Relaxed structures: Fddd Sc2Se3(001) on R-3m CaCN2(01-12)

1 cell of Sc2Se3(001) on 2 of CaCN2(01-12), with [1-10] along [20-2-1]; the film is strained by −0.8% and −4.6% in the plane and +1.7% along its normal. The learned potential PET-MAD placed the film on the substrate, for up to three pairs of terminations. DFT then relaxed up to 6 Å on each side of the interface, with the rest of the substrate held and the rest of the film rigid, and the same atoms of each slab alone.

The interface (14 C, 14 Ca, 28 N, 16 Sc and 24 Se atoms), relaxed in r2SCAN+rVV10:
96
Lattice="3.6669 5.3789 0 -3.6669 5.3789 0 0 0 56" pbc="T T F"
N -1.832 7.06 7.064
N 1.835 7.06 7.064
C -1.831 5.9 7.428
C 1.836 5.9 7.428
Ca 0.003 3.148 7.506
Ca 0.003 8.527 7.506
N -1.83 4.724 7.819
N 1.837 4.724 7.819
N 0 2.965 9.906
N 0 8.344 9.906
Ca -1.832 4.524 10.326
Ca 1.835 4.524 10.326
C 0 1.831 10.367
C 0 7.209 10.367
N 0.001 0.696 10.828
N 0.001 6.075 10.828
N -1.833 4.2 12.786
N 1.833 4.2 12.786
Ca 0 0.379 13.27
C -1.833 3.069 13.27
C 1.833 3.069 13.27
Ca 0 5.758 13.27
N -1.834 7.317 13.755
N 1.833 7.317 13.755
N 0 0.071 15.705
N 0 5.449 15.705
C 0 4.319 16.19
Ca -1.834 7.008 16.19
Ca 1.833 7.008 16.19
C 0 9.697 16.19
N 0 3.188 16.674
N 0 8.567 16.674
N -1.833 6.699 18.625
N 1.833 6.699 18.625
Ca 0 2.879 19.109
C -1.833 5.568 19.109
C 1.833 5.569 19.109
Ca 0 8.258 19.109
N -1.834 4.438 19.593
N 1.833 4.438 19.593
N -0.001 2.591 21.548
N -0.002 7.937 21.526
Ca -1.867 4.13 22.032
Ca 1.864 4.131 22.032
C -0.002 6.805 21.997
C -0.002 1.478 22.064
N -0.002 5.669 22.462
N -0.002 0.365 22.59
N -1.918 3.786 24.438
N 1.912 3.788 24.437
Ca -0.003 5.224 24.827
C -1.644 8.088 25.013
C 1.637 8.087 25.014
Ca -0.003 0.207 25.055
N -1.538 7.002 25.593
N 1.529 7.002 25.594
Se -0.009 4.418 27.546
Sc -0.006 7.097 27.464
Se -0.007 9.72 27.572
Se -1.861 7.086 29.409
Se 1.847 7.1 29.41
Sc -1.832 4.408 29.451
Sc 1.817 4.407 29.464
Se -0.022 4.425 31.392
Sc -0.007 7.097 31.365
Se 0.004 9.764 31.385
Se -1.843 7.113 33.35
Se 1.831 7.079 33.35
Sc 1.829 4.405 33.35
Sc -0.006 1.715 35.281
Se -0.033 4.403 35.282
Sc -0.007 7.094 35.284
Se 0.026 9.785 35.281
Sc 1.83 4.408 37.213
Se -1.837 7.112 37.215
Se 1.823 7.082 37.216
Sc -0.003 1.718 39.198
Se -0.007 4.392 39.198
Se -0.005 9.802 39.198
Sc -1.84 4.403 41.126
Sc 1.828 4.404 41.134
Se -1.806 7.094 41.129
Se 1.8 7.093 41.13
Sc -0.004 1.715 43.06
Se -0.004 4.389 43.062
Se -0.011 9.802 43.064
Sc -1.839 4.405 44.974
Se -1.829 7.068 45.038
Se 1.82 7.124 45.039
Se 0.093 4.413 46.877
Se -0.106 9.776 46.877
Sc -0.009 1.717 47.02
Sc -0.007 7.097 47.036
Sc -1.839 4.409 48.551
Se -1.838 6.937 48.946
Se 1.824 7.255 48.944

The strained slab of Fddd Sc2Se3(001) alone (16 Sc and 24 Se atoms), relaxed in r2SCAN+rVV10:
40
Lattice="3.6669 5.3789 0 -3.6669 5.3789 0 0 0 34.56" pbc="T T F"
Se -0.01 4.571 6.53
Se -0.005 9.629 6.53
Sc -0.008 7.1 6.901
Sc -1.841 4.411 8.446
Sc 1.826 4.411 8.46
Se -1.927 7.092 8.59
Se 1.912 7.108 8.59
Se -0.01 4.433 10.434
Se -0.004 9.766 10.434
Sc -0.007 7.1 10.505
Sc 1.827 4.409 12.423
Se -1.845 7.117 12.422
Se 1.829 7.083 12.422
Sc -0.008 1.719 14.353
Se -0.034 4.407 14.355
Sc -0.009 7.098 14.356
Se 0.024 9.789 14.354
Sc 1.829 4.412 16.285
Se -1.839 7.116 16.287
Se 1.821 7.086 16.288
Sc -0.005 1.722 18.27
Se -0.009 4.396 18.27
Se -0.007 9.806 18.27
Sc -1.842 4.407 20.198
Sc 1.826 4.408 20.207
Se -1.808 7.098 20.202
Se 1.799 7.097 20.202
Sc -0.006 1.719 22.133
Se -0.006 4.393 22.135
Se -0.012 9.806 22.137
Sc -1.841 4.409 24.047
Se -1.831 7.072 24.111
Se 1.818 7.128 24.112
Se 0.091 4.417 25.949
Se -0.108 9.78 25.95
Sc -0.01 1.721 26.093
Sc -0.009 7.101 26.108
Sc -1.841 4.413 27.624
Se -1.84 6.941 28.018
Se 1.822 7.259 28.017
